Relaxed structures from a DFT study of Br on Se's site in free-standing monolayer GaSe

They can include metastable forms and reference structures, such as a clean host or a free molecule. Learned potentials proposed many of the starting structures, and made any amorphous part.

A slab (BrGa72Se71, net moment 1 μB), relaxed in HSE06:
144
Lattice="22.6561 0 0 -11.328 19.6207 0 0 0 21" pbc="T T F"
Se -0.037 2.159 8.092
Se 3.811 2.165 8.053
Se 7.55 2.188 8.142
Se 11.324 2.181 8.133
Se 15.094 2.178 8.124
Se 18.857 2.174 8.115
Se -1.891 5.454 8.131
Se 1.892 5.488 8.054
Se 9.439 5.451 8.141
Se 13.214 5.451 8.131
Se 16.988 5.452 8.129
Se -3.776 8.72 8.132
Se 0.002 8.726 8.141
Se 3.781 8.715 8.142
Se 7.552 8.719 8.141
Se 11.328 8.72 8.133
Se 15.104 8.722 8.131
Se -5.663 11.991 8.135
Se -1.888 11.991 8.131
Se 1.888 11.988 8.136
Se 5.663 11.986 8.133
Se 9.44 11.988 8.13
Se 13.217 11.99 8.131
Se -7.552 15.261 8.131
Se -3.776 15.26 8.131
Se -0.003 15.259 8.131
Se 3.771 15.256 8.13
Se 7.545 15.253 8.124
Se 11.328 15.257 8.129
Se -9.438 18.527 8.129
Se -5.658 18.53 8.14
Se -1.891 18.532 8.135
Se 1.882 18.529 8.13
Se 5.653 18.525 8.126
Se 9.423 18.514 8.116
Se 5.664 5.45 8.164
Ga 1.903 3.279 9.17
Ga 20.754 3.262 9.234
Ga 11.314 19.613 9.234
Ga 3.782 0.026 9.264
Ga 7.556 0.016 9.291
Ga 11.323 0.002 9.286
Ga 15.094 -0.001 9.279
Ga 5.627 3.273 9.315
Ga 9.433 3.268 9.293
Ga 13.208 3.271 9.283
Ga 16.974 3.271 9.275
Ga 0.025 6.532 9.266
Ga 3.761 6.507 9.315
Ga 7.555 6.542 9.303
Ga 11.325 6.54 9.288
Ga 15.098 6.542 9.283
Ga 18.874 6.543 9.283
Ga -5.664 9.81 9.285
Ga -1.886 9.813 9.287
Ga 1.904 9.806 9.292
Ga 5.659 9.806 9.293
Ga 9.439 9.808 9.288
Ga 13.215 9.81 9.285
Ga -7.552 13.081 9.285
Ga -3.773 13.082 9.286
Ga 0.001 13.079 9.286
Ga 3.775 13.075 9.286
Ga 7.549 13.073 9.282
Ga 11.327 13.074 9.283
Ga 1.884 16.348 9.283
Ga 5.658 16.343 9.279
Ga 9.432 16.334 9.276
Ga 13.216 16.345 9.282
Ga -5.661 16.351 9.286
Ga -1.889 16.352 9.285
Ga 7.54 19.614 9.268
Ga 2.681 3.728 11.412
Ga 3.782 0.039 11.724
Ga 7.559 0.013 11.749
Ga 11.325 0.001 11.743
Ga 15.094 -0.002 11.735
Ga 9.45 3.268 11.749
Ga 13.212 3.272 11.738
Ga 16.961 3.274 11.732
Ga 20.644 3.315 11.687
Ga 0.036 6.526 11.725
Ga 11.33 6.542 11.744
Ga 15.1 6.544 11.739
Ga 18.873 6.546 11.74
Ga -5.663 9.81 11.742
Ga -1.883 9.812 11.741
Ga 1.903 9.81 11.75
Ga 5.667 9.82 11.749
Ga 9.443 9.812 11.744
Ga 13.217 9.811 11.741
Ga -7.552 13.082 11.741
Ga -3.773 13.082 11.742
Ga 0 13.08 11.742
Ga 3.775 13.078 11.743
Ga 7.551 13.076 11.738
Ga 11.329 13.075 11.739
Ga 1.884 16.348 11.739
Ga 5.658 16.343 11.735
Ga 9.428 16.323 11.733
Ga 13.217 16.342 11.739
Ga -5.66 16.354 11.74
Ga -1.888 16.351 11.741
Ga 11.304 19.491 11.686
Ga 7.536 19.611 11.724
Ga 5.68 3.273 11.772
Ga 7.566 6.549 11.758
Ga 3.786 6.552 11.772
Br -0.083 2.132 12.806
Se 3.802 2.163 12.947
Se 7.594 2.174 12.923
Se 11.341 2.179 12.899
Se 15.097 2.177 12.894
Se 18.85 2.173 12.889
Se -1.879 5.44 12.881
Se 16.99 5.448 12.891
Se 1.886 5.481 12.947
Se 5.687 5.464 12.915
Se 9.455 5.451 12.904
Se 13.22 5.45 12.895
Se -3.773 8.718 12.897
Se 0 8.711 12.882
Se 7.56 8.733 12.904
Se 11.333 8.723 12.897
Se 15.106 8.721 12.895
Se 3.792 8.76 12.923
Se -5.663 11.991 12.893
Se -1.888 11.99 12.897
Se 1.885 11.995 12.898
Se 5.669 12.002 12.899
Se 9.442 11.994 12.894
Se 13.218 11.992 12.894
Se -7.553 15.265 12.895
Se -3.777 15.261 12.896
Se -0.001 15.26 12.895
Se 3.773 15.261 12.893
Se 7.546 15.256 12.894
Se 11.326 15.259 12.891
Se -9.444 18.544 12.879
Se -5.673 18.536 12.88
Se -1.886 18.526 12.897
Se 1.887 18.528 12.893
Se 5.659 18.528 12.886
Se 9.419 18.509 12.889

A slab (BrGa72Se71, net moment 1 μB), relaxed in HSE06:
144
Lattice="22.6561 0 0 -11.328 19.6207 0 0 0 21" pbc="T T F"
Se 18.804 2.13 7.866
Se -1.882 5.541 7.866
Se -0.066 2.218 8.038
Se 7.537 2.179 8.003
Se 11.313 2.178 7.991
Se 15.077 2.177 7.983
Se 5.656 5.453 8.015
Se 9.431 5.452 8.001
Se 13.206 5.452 7.984
Se 16.988 5.453 7.972
Se -3.786 8.746 7.983
Se 0.007 8.73 8.009
Se 3.772 8.712 8.023
Se 7.546 8.722 8.012
Se 11.32 8.725 7.997
Se 15.097 8.728 7.983
Se -5.67 12.005 7.991
Se -1.886 11.998 7.999
Se 1.892 11.991 8.013
Se 5.663 11.991 8.021
Se 9.435 11.995 8.012
Se 13.21 11.997 8.001
Se -7.558 15.274 8.002
Se -3.779 15.266 8.004
Se 0.001 15.26 8.006
Se 3.777 15.257 8.013
Se 7.558 15.269 8.023
Se 11.321 15.267 8.014
Se -5.674 18.537 8.014
Se -1.894 18.531 8.004
Se 1.882 18.526 7.999
Se 5.659 18.52 8.008
Se 3.741 2.188 8.069
Se 1.884 5.426 8.068
Se 9.458 18.547 8.067
Se -9.464 18.558 8.068
Ga 15.096 0.004 9.148
Ga 18.861 0.028 9.146
Ga 9.433 3.27 9.149
Ga 13.203 3.272 9.141
Ga 16.996 3.258 9.107
Ga 20.586 3.376 9.051
Ga -3.763 6.543 9.108
Ga -0.034 6.543 9.147
Ga 11.327 6.542 9.146
Ga 15.101 6.542 9.129
Ga -5.672 9.821 9.141
Ga -1.896 9.815 9.148
Ga 13.214 9.811 9.146
Ga -7.555 13.087 9.149
Ga 7.55 0.001 9.159
Ga 11.326 0.002 9.151
Ga -0.015 0.075 9.203
Ga 1.816 3.246 9.204
Ga 5.665 3.278 9.17
Ga 3.778 6.539 9.187
Ga 7.55 6.542 9.162
Ga 1.886 9.815 9.17
Ga 5.661 9.809 9.171
Ga 9.438 9.812 9.16
Ga -3.779 13.082 9.151
Ga -0.001 13.081 9.16
Ga 3.773 13.082 9.17
Ga 7.552 13.084 9.171
Ga 11.326 13.082 9.162
Ga 9.443 16.35 9.186
Ga 13.21 16.346 9.169
Ga -5.666 16.352 9.159
Ga -1.888 16.351 9.157
Ga 1.887 16.351 9.16
Ga 5.66 16.35 9.17
Ga -7.548 19.619 9.19
Ga 20.697 3.311 11.493
Ga 11.337 0.002 11.608
Ga 15.103 0.011 11.604
Ga 18.874 0.046 11.606
Ga 5.719 3.276 11.622
Ga 9.457 3.269 11.605
Ga 13.216 3.272 11.596
Ga 17.011 3.265 11.567
Ga -3.761 6.526 11.568
Ga -0.043 6.522 11.607
Ga 3.786 6.539 11.642
Ga 7.558 6.544 11.619
Ga 11.333 6.542 11.603
Ga 15.104 6.54 11.584
Ga -5.665 9.809 11.596
Ga -1.897 9.806 11.604
Ga 1.883 9.806 11.625
Ga 5.663 9.809 11.628
Ga 9.441 9.81 11.616
Ga 13.218 9.805 11.603
Ga -7.543 13.066 11.605
Ga -3.773 13.072 11.608
Ga 0.001 13.077 11.617
Ga 3.774 13.082 11.626
Ga 7.553 13.083 11.628
Ga 11.328 13.074 11.619
Ga -5.652 16.338 11.616
Ga -1.88 16.346 11.612
Ga 9.446 16.342 11.641
Ga 13.239 16.301 11.621
Ga 1.891 16.352 11.617
Ga 5.665 16.357 11.624
Ga -7.519 19.602 11.642
Ga -3.759 19.617 11.616
Ga 1.987 3.279 11.669
Ga 11.37 19.531 11.667
Se 15.103 2.192 12.739
Se 16.997 5.448 12.713
Se 13.221 5.453 12.748
Se -3.786 8.715 12.739
Se 15.105 8.715 12.748
Se 3.859 2.173 12.794
Se 7.587 2.175 12.775
Se 11.337 2.182 12.76
Se 18.872 2.206 12.762
Se -1.915 5.444 12.764
Se 1.869 5.45 12.785
Se 5.678 5.45 12.787
Se 9.449 5.45 12.76
Se -0.01 8.708 12.758
Se 3.773 8.719 12.787
Se 7.556 8.721 12.775
Se 11.331 8.719 12.761
Se -5.661 11.982 12.76
Se -1.888 11.984 12.763
Se 1.885 11.988 12.777
Se 5.664 11.991 12.778
Se 9.441 11.988 12.775
Se 13.221 11.984 12.76
Se -7.531 15.233 12.775
Se 11.336 15.249 12.786
Se -3.766 15.251 12.765
Se 0.005 15.258 12.768
Se 3.777 15.264 12.777
Se 7.552 15.265 12.786
Se -9.393 18.464 12.794
Se -5.635 18.514 12.784
Se -1.875 18.527 12.765
Se 1.894 18.534 12.763
Se 5.67 18.545 12.757
Se 9.431 18.548 12.784
Br 0.351 1.98 13.134

A slab (BrGa72Se71, charge -1), relaxed in r2SCAN+rVV10:
144
Lattice="22.5035 0 0 -11.2517 19.4886 0 0 0 21" pbc="T T F"
Se -1.855 5.47 7.503
Se 1.856 5.469 7.506
Se 0 2.13 7.594
Se 3.732 2.147 7.589
Se 18.773 2.147 7.584
Se 7.478 2.171 7.639
Se 11.251 2.176 7.638
Se 15.025 2.172 7.635
Se 5.607 5.407 7.6
Se 9.368 5.403 7.624
Se 13.134 5.403 7.621
Se 16.896 5.407 7.597
Se 11.251 8.645 7.615
Se -3.748 8.688 7.585
Se 0.001 8.723 7.57
Se 3.749 8.687 7.588
Se 7.495 8.651 7.607
Se 15.008 8.651 7.605
Se -5.627 11.924 7.604
Se 5.627 11.923 7.606
Se 9.375 11.897 7.62
Se 13.128 11.897 7.619
Se -1.879 11.956 7.597
Se 1.88 11.956 7.598
Se 11.252 15.142 7.622
Se -7.512 15.171 7.626
Se -3.765 15.189 7.63
Se 0 15.193 7.618
Se 3.765 15.188 7.629
Se 7.512 15.17 7.626
Se -5.653 18.416 7.632
Se -1.884 18.428 7.626
Se 1.884 18.427 7.624
Se 5.654 18.416 7.629
Se -9.457 18.441 7.816
Se 9.458 18.44 7.816
Ga -1.868 3.307 8.741
Ga 1.868 3.306 8.743
Ga -3.709 6.499 8.72
Ga 0 6.535 8.711
Ga 3.709 6.499 8.723
Ga -1.875 9.78 8.741
Ga 1.875 9.78 8.742
Ga 3.745 0.025 8.831
Ga 7.477 0.005 8.79
Ga 11.252 0.009 8.786
Ga 15.026 0.005 8.787
Ga 18.759 0.026 8.828
Ga 5.566 3.24 8.777
Ga 9.358 3.24 8.793
Ga 13.146 3.241 8.791
Ga 16.938 3.239 8.773
Ga 7.476 6.48 8.768
Ga 11.252 6.478 8.777
Ga 15.027 6.48 8.764
Ga -5.62 9.75 8.755
Ga 5.621 9.749 8.758
Ga 9.37 9.725 8.77
Ga 13.133 9.725 8.769
Ga -7.502 12.996 8.772
Ga -3.758 13.016 8.768
Ga 0 13.024 8.764
Ga 3.758 13.016 8.769
Ga 7.502 12.996 8.772
Ga 11.252 12.98 8.781
Ga 9.393 16.211 8.822
Ga 13.11 16.212 8.822
Ga -5.647 16.263 8.797
Ga -1.881 16.266 8.782
Ga 1.882 16.266 8.781
Ga 5.647 16.263 8.796
Ga 0.001 0.165 9.053
Ga -1.323 3.342 11.13
Ga 1.317 3.341 11.131
Ga 7.467 0.01 11.223
Ga 11.252 0.012 11.217
Ga 15.037 0.011 11.219
Ga 5.428 3.222 11.208
Ga 9.328 3.237 11.224
Ga 13.176 3.237 11.222
Ga 17.077 3.222 11.204
Ga -3.691 6.481 11.154
Ga 3.691 6.48 11.157
Ga 7.46 6.465 11.199
Ga 11.252 6.468 11.209
Ga 15.043 6.465 11.195
Ga -0.001 6.587 11.16
Ga -5.609 9.733 11.185
Ga 5.609 9.733 11.187
Ga 9.365 9.709 11.201
Ga 13.138 9.709 11.199
Ga -1.879 9.787 11.171
Ga 1.88 9.787 11.172
Ga -3.758 13.017 11.199
Ga 0 13.024 11.196
Ga 3.758 13.017 11.2
Ga 7.487 12.965 11.204
Ga 11.252 12.952 11.214
Ga 15.016 12.964 11.203
Ga 9.371 16.143 11.238
Ga 13.133 16.143 11.238
Ga -5.651 16.267 11.232
Ga -1.882 16.269 11.213
Ga 1.882 16.269 11.212
Ga 5.651 16.267 11.231
Ga 3.7 0.038 11.257
Ga 18.804 0.038 11.254
Ga 11.253 19.473 11.57
Se 3.446 2.229 12.288
Se 15.104 2.183 12.347
Se 19.057 2.23 12.285
Se 5.561 5.407 12.338
Se 16.942 5.407 12.333
Se -1.821 5.464 12.332
Se 1.819 5.463 12.332
Se 15.025 8.638 12.348
Se -3.729 8.661 12.321
Se 0 8.74 12.33
Se 3.728 8.661 12.324
Se -1.879 11.944 12.349
Se 1.879 11.945 12.35
Se 7.401 2.182 12.351
Se 11.253 2.177 12.367
Se 9.355 5.408 12.365
Se 13.15 5.408 12.364
Se 7.479 8.638 12.351
Se 11.252 8.638 12.359
Se -5.611 11.891 12.356
Se 5.611 11.891 12.357
Se 9.365 11.87 12.358
Se 13.139 11.87 12.358
Se -7.477 15.099 12.394
Se 7.478 15.1 12.394
Se 11.252 15.082 12.413
Se -3.757 15.179 12.366
Se 0.001 15.185 12.363
Se 3.758 15.18 12.365
Se -9.307 18.256 12.422
Se 9.308 18.258 12.42
Se -5.647 18.429 12.4
Se -1.884 18.431 12.374
Se 1.886 18.431 12.373
Se 5.648 18.431 12.397
Br 0.002 1.457 13.497

A slab (BrGa72Se71, charge -1), relaxed in r2SCAN+rVV10:
144
Lattice="22.5035 0 0 -11.2517 19.4886 0 0 0 21" pbc="T T F"
Se -0.118 2.097 7.958
Se 3.759 2.163 8.133
Se 18.701 2.157 8.144
Se 1.878 5.42 8.133
Se 9.343 18.364 8.144
Se 7.486 2.179 8.213
Se 11.235 2.17 8.211
Se 14.976 2.163 8.174
Se -1.871 5.421 8.174
Se 9.366 5.41 8.229
Se 13.117 5.415 8.196
Se 16.869 5.418 8.172
Se 3.755 8.642 8.211
Se -3.745 8.664 8.182
Se 0.011 8.672 8.205
Se 7.493 8.654 8.229
Se 11.246 8.658 8.206
Se 15.001 8.664 8.19
Se -5.622 11.911 8.192
Se -1.872 11.912 8.189
Se 1.876 11.9 8.21
Se 5.622 11.892 8.21
Se 9.373 11.9 8.196
Se 13.129 11.907 8.19
Se 3.741 15.147 8.191
Se 7.486 15.136 8.174
Se 11.251 15.147 8.172
Se -7.496 15.161 8.182
Se -3.747 15.159 8.189
Se -0.003 15.156 8.193
Se -9.368 18.406 8.175
Se -5.611 18.409 8.206
Se -1.883 18.411 8.21
Se 1.861 18.403 8.191
Se 5.6 18.391 8.166
Se 5.619 5.409 8.274
Ga 22.473 0.03 9.225
Ga 20.64 3.207 9.224
Ga 14.989 -0.002 9.336
Ga 3.76 0.053 9.33
Ga 1.735 3.165 9.33
Ga 16.85 3.248 9.322
Ga -3.747 6.492 9.328
Ga 0.051 6.477 9.329
Ga 14.998 6.495 9.344
Ga -5.619 9.742 9.344
Ga -1.862 9.744 9.349
Ga -7.499 12.999 9.344
Ga -3.742 12.997 9.349
Ga 11.249 12.989 9.344
Ga -9.378 16.245 9.329
Ga 1.87 16.237 9.35
Ga 5.618 16.229 9.336
Ga 9.363 16.216 9.322
Ga -5.619 16.251 9.349
Ga 7.483 19.478 9.298
Ga 7.499 0.04 9.372
Ga 11.242 0.003 9.361
Ga 9.339 3.234 9.381
Ga 13.113 3.247 9.352
Ga 5.523 3.255 9.446
Ga 3.705 6.405 9.444
Ga 7.492 6.49 9.405
Ga 11.241 6.49 9.368
Ga 1.909 9.722 9.372
Ga 5.595 9.719 9.381
Ga 9.366 9.737 9.368
Ga 13.124 9.742 9.352
Ga 0.003 12.99 9.355
Ga 3.749 12.981 9.36
Ga 7.493 12.98 9.352
Ga -1.876 16.244 9.355
Ga 2.945 3.865 11.3
Ga 20.567 3.277 11.663
Ga 11.246 19.421 11.664
Ga 7.496 19.485 11.728
Ga 7.51 0.026 11.81
Ga 11.253 0.001 11.792
Ga 15.002 0.001 11.767
Ga 3.769 0.08 11.764
Ga 9.379 3.234 11.816
Ga 13.135 3.247 11.781
Ga 16.862 3.253 11.751
Ga -3.742 6.493 11.758
Ga 0.079 6.471 11.764
Ga 7.511 6.502 11.833
Ga 11.255 6.493 11.798
Ga 15.007 6.496 11.775
Ga -5.615 9.742 11.776
Ga -1.857 9.745 11.777
Ga 1.904 9.738 11.81
Ga 9.376 9.748 11.798
Ga 13.13 9.745 11.783
Ga 5.614 9.753 11.816
Ga -7.498 13.002 11.776
Ga -3.741 12.997 11.779
Ga 0.003 12.995 11.785
Ga 3.753 12.992 11.792
Ga 7.505 12.999 11.781
Ga 11.254 12.996 11.775
Ga -9.374 16.249 11.759
Ga -1.871 16.24 11.785
Ga 1.876 16.24 11.781
Ga 5.626 16.239 11.767
Ga 9.373 16.224 11.751
Ga -5.616 16.255 11.778
Ga 5.653 3.227 11.868
Ga 3.746 6.526 11.866
Br -0.059 2.131 12.853
Se 15.016 2.162 12.933
Se 18.755 2.166 12.88
Se -1.857 5.385 12.881
Se 13.144 5.413 12.944
Se 16.887 5.41 12.923
Se -3.741 8.652 12.93
Se -0.003 8.656 12.929
Se 15.011 8.662 12.935
Se -5.623 11.911 12.931
Se -1.875 11.911 12.942
Se 1.871 11.924 12.949
Se 9.385 11.924 12.944
Se 13.132 11.916 12.935
Se -7.504 15.171 12.93
Se -3.749 15.157 12.943
Se 0.004 15.16 12.945
Se 3.756 15.168 12.939
Se 7.505 15.17 12.933
Se 11.254 15.168 12.924
Se -9.392 18.435 12.881
Se -5.632 18.406 12.929
Se -1.864 18.394 12.95
Se 1.887 18.405 12.939
Se 5.636 18.411 12.915
Se 9.378 18.406 12.881
Se 3.768 2.142 13.012
Se 7.585 2.138 13.042
Se 11.284 2.163 12.954
Se 1.863 5.439 13.012
Se 5.659 5.432 12.998
Se 9.403 5.411 12.972
Se 3.769 8.745 13.041
Se 7.513 8.685 12.972
Se 11.262 8.667 12.951
Se 5.64 11.938 12.953

A slab (BrGa72Se71, charge -1), relaxed in HSE06:
144
Lattice="22.6561 0 0 -11.328 19.6207 0 0 0 21" pbc="T T F"
Se -1.868 5.502 7.491
Se 1.869 5.502 7.49
Se 0 2.131 7.586
Se 3.755 2.16 7.582
Se 7.529 2.184 7.632
Se 11.329 2.188 7.634
Se 15.128 2.184 7.634
Se 18.903 2.16 7.585
Se 5.647 5.439 7.589
Se 9.434 5.436 7.615
Se 13.223 5.436 7.616
Se 17.01 5.439 7.591
Se -3.775 8.744 7.57
Se 3.775 8.744 7.569
Se 7.548 8.707 7.593
Se 11.328 8.7 7.604
Se 15.109 8.707 7.593
Se 0 8.778 7.552
Se -5.666 12.003 7.59
Se -1.893 12.037 7.581
Se 1.893 12.037 7.58
Se 5.666 12.003 7.59
Se 9.44 11.976 7.607
Se 13.217 11.976 7.607
Se 11.328 15.244 7.614
Se -7.562 15.271 7.616
Se -3.79 15.292 7.618
Se 0.001 15.298 7.607
Se 3.791 15.292 7.618
Se 7.562 15.272 7.617
Se -5.691 18.54 7.626
Se 5.693 18.541 7.627
Se -1.897 18.553 7.62
Se 1.898 18.553 7.62
Se -9.521 18.561 7.808
Se 9.522 18.562 7.809
Ga -1.871 3.325 8.727
Ga 1.874 3.325 8.725
Ga -3.734 6.541 8.702
Ga 3.735 6.541 8.701
Ga 7.527 6.522 8.749
Ga 15.129 6.522 8.75
Ga 0 6.575 8.689
Ga -5.659 9.814 8.734
Ga -1.888 9.845 8.716
Ga 1.888 9.845 8.715
Ga 5.659 9.814 8.733
Ga -3.783 13.103 8.747
Ga 0 13.111 8.741
Ga 3.784 13.103 8.747
Ga 3.768 0.022 8.818
Ga 7.528 0.004 8.779
Ga 11.329 0.007 8.776
Ga 15.128 0.004 8.78
Ga 18.889 0.023 8.82
Ga 5.603 3.258 8.763
Ga 9.421 3.26 8.781
Ga 13.235 3.26 8.781
Ga 17.054 3.259 8.765
Ga 11.328 6.52 8.763
Ga 9.434 9.789 8.751
Ga 13.222 9.789 8.751
Ga -7.553 13.082 8.753
Ga 7.553 13.082 8.753
Ga 11.328 13.066 8.763
Ga 9.456 16.319 8.807
Ga 13.201 16.319 8.807
Ga -5.684 16.371 8.781
Ga -1.894 16.375 8.766
Ga 1.895 16.375 8.766
Ga 5.685 16.371 8.782
Ga 0.001 0.154 9.043
Ga -1.336 3.372 11.144
Ga 1.33 3.371 11.141
Ga 7.517 0.009 11.236
Ga 11.328 0.009 11.232
Ga 15.139 0.009 11.237
Ga 5.465 3.244 11.218
Ga 17.191 3.244 11.221
Ga 9.392 3.258 11.237
Ga 13.265 3.258 11.237
Ga -3.717 6.528 11.161
Ga 3.716 6.527 11.159
Ga 7.51 6.508 11.204
Ga 11.328 6.512 11.219
Ga 15.145 6.509 11.205
Ga -0.001 6.63 11.163
Ga -5.647 9.798 11.189
Ga 5.647 9.798 11.188
Ga 9.429 9.774 11.206
Ga 13.227 9.774 11.206
Ga -1.892 9.852 11.171
Ga 1.892 9.852 11.17
Ga 7.537 13.05 11.209
Ga 11.328 13.037 11.221
Ga 15.119 13.05 11.209
Ga -3.782 13.102 11.203
Ga 0 13.11 11.198
Ga 3.783 13.102 11.203
Ga 9.432 16.249 11.248
Ga 13.225 16.248 11.247
Ga -5.687 16.373 11.241
Ga -1.894 16.376 11.222
Ga 1.895 16.376 11.222
Ga 5.688 16.374 11.241
Ga 3.723 0.035 11.268
Ga 18.934 0.036 11.27
Ga 11.329 19.585 11.587
Se 3.472 2.243 12.289
Se 19.183 2.243 12.294
Se 5.597 5.445 12.336
Se 17.059 5.446 12.338
Se -1.834 5.512 12.334
Se 1.833 5.51 12.331
Se -3.753 8.723 12.319
Se 3.753 8.722 12.318
Se 7.528 8.697 12.348
Se 15.128 8.697 12.348
Se 0 8.799 12.323
Se -1.89 12.022 12.345
Se 1.89 12.022 12.345
Se 7.451 2.196 12.355
Se 11.328 2.19 12.373
Se 15.205 2.196 12.357
Se 9.417 5.445 12.368
Se 13.239 5.446 12.368
Se 11.328 8.697 12.359
Se 9.428 11.949 12.358
Se 13.228 11.949 12.358
Se -5.648 11.969 12.354
Se 5.648 11.969 12.354
Se -7.526 15.197 12.396
Se 7.526 15.197 12.396
Se 11.328 15.18 12.414
Se -3.782 15.277 12.366
Se 0 15.283 12.364
Se 3.782 15.277 12.366
Se -9.365 18.372 12.43
Se 9.367 18.373 12.431
Se -5.686 18.551 12.402
Se -1.898 18.551 12.379
Se 1.898 18.551 12.379
Se 5.686 18.551 12.403
Br 0.004 1.432 13.51

A slab (BrGa72Se71, charge -1), relaxed in HSE06:
144
Lattice="22.6561 0 0 -11.328 19.6207 0 0 0 21" pbc="T T F"
Se -0.131 2.105 7.954
Se 3.79 2.178 8.129
Se 18.824 2.17 8.141
Se 1.892 5.464 8.129
Se 9.403 18.487 8.141
Se 7.536 2.195 8.21
Se 11.313 2.184 8.202
Se 15.077 2.177 8.168
Se 9.43 5.447 8.223
Se -1.883 5.457 8.173
Se 13.207 5.452 8.19
Se 16.983 5.455 8.168
Se -3.771 8.723 8.178
Se 0.01 8.732 8.2
Se 3.781 8.7 8.208
Se 7.544 8.714 8.223
Se 11.322 8.717 8.199
Se 15.103 8.723 8.185
Se -5.661 11.992 8.186
Se -1.885 11.993 8.183
Se 1.889 11.982 8.203
Se 5.66 11.975 8.202
Se 9.437 11.982 8.19
Se 13.218 11.988 8.185
Se 7.536 15.239 8.168
Se -7.548 15.264 8.179
Se -3.772 15.261 8.183
Se -0.003 15.259 8.187
Se 3.766 15.25 8.185
Se 11.327 15.251 8.168
Se -9.433 18.532 8.173
Se -5.65 18.534 8.2
Se -1.895 18.536 8.203
Se 1.874 18.528 8.185
Se 5.637 18.515 8.162
Se 5.658 5.448 8.266
Ga 22.622 0.025 9.215
Ga 20.773 3.229 9.215
Ga 11.318 0.004 9.347
Ga 15.089 -0.002 9.324
Ga 3.787 0.054 9.32
Ga 1.742 3.186 9.309
Ga 13.2 3.269 9.339
Ga 16.962 3.271 9.312
Ga -3.772 6.536 9.319
Ga 0.052 6.523 9.32
Ga 15.1 6.539 9.332
Ga -5.657 9.808 9.333
Ga -1.874 9.811 9.337
Ga 13.213 9.808 9.34
Ga -7.55 13.088 9.333
Ga -3.768 13.085 9.336
Ga 0.004 13.078 9.341
Ga 3.774 13.07 9.346
Ga 7.543 13.068 9.339
Ga 11.325 13.077 9.332
Ga 1.882 16.347 9.337
Ga 5.655 16.339 9.324
Ga 9.425 16.324 9.311
Ga -9.443 16.356 9.319
Ga -5.657 16.362 9.337
Ga -1.889 16.355 9.341
Ga 7.532 19.609 9.288
Ga 7.55 0.041 9.358
Ga 5.557 3.284 9.439
Ga 9.404 3.255 9.366
Ga 3.733 6.442 9.438
Ga 7.542 6.535 9.391
Ga 11.317 6.535 9.355
Ga 1.923 9.788 9.358
Ga 5.632 9.787 9.366
Ga 9.43 9.804 9.355
Ga 2.97 3.895 11.299
Ga 20.694 3.298 11.679
Ga 11.316 19.541 11.679
Ga 7.543 19.615 11.743
Ga 7.563 0.022 11.821
Ga 11.33 0.001 11.803
Ga 15.102 0 11.781
Ga 3.798 0.08 11.78
Ga 9.448 3.255 11.826
Ga 13.223 3.269 11.793
Ga 16.971 3.274 11.766
Ga -3.767 6.537 11.773
Ga 0.082 6.519 11.779
Ga 7.561 6.545 11.844
Ga 11.331 6.538 11.81
Ga 15.108 6.54 11.788
Ga -5.654 9.807 11.789
Ga -1.87 9.812 11.79
Ga 1.914 9.808 11.821
Ga 5.655 9.824 11.826
Ga 9.439 9.814 11.81
Ga 13.218 9.811 11.795
Ga -7.549 13.09 11.789
Ga -3.767 13.085 11.792
Ga 0.003 13.084 11.796
Ga 3.778 13.081 11.803
Ga 7.555 13.086 11.793
Ga 11.33 13.083 11.788
Ga 5.663 16.348 11.78
Ga 9.434 16.33 11.766
Ga -9.438 16.359 11.773
Ga -5.653 16.364 11.79
Ga -1.883 16.351 11.796
Ga 1.888 16.35 11.793
Ga 5.703 3.245 11.884
Ga 3.775 6.585 11.883
Br -0.093 2.125 12.873
Se 15.113 2.176 12.94
Se 18.872 2.179 12.89
Se -1.869 5.42 12.889
Se 13.232 5.45 12.95
Se 17 5.446 12.931
Se -3.766 8.711 12.936
Se -0.003 8.718 12.936
Se 15.112 8.721 12.941
Se -5.661 11.992 12.937
Se -1.888 11.993 12.948
Se 9.448 12.004 12.95
Se 13.221 11.996 12.941
Se -7.555 15.273 12.936
Se -3.774 15.259 12.948
Se 0.004 15.262 12.95
Se 3.781 15.27 12.945
Se 7.554 15.27 12.94
Se 11.329 15.269 12.93
Se -5.667 18.528 12.937
Se 1.899 18.529 12.945
Se 5.671 18.534 12.922
Se 9.435 18.523 12.89
Se -9.456 18.561 12.889
Se 7.643 2.149 13.046
Se 3.809 2.156 13.017
Se 11.362 2.177 12.96
Se 9.467 5.448 12.976
Se 1.885 5.49 13.018
Se 5.697 5.468 13.002
Se 7.563 8.744 12.976
Se 11.338 8.726 12.956
Se 3.796 8.813 13.046
Se 1.884 12.008 12.955
Se 5.678 12.021 12.96
Se -1.875 18.518 12.955
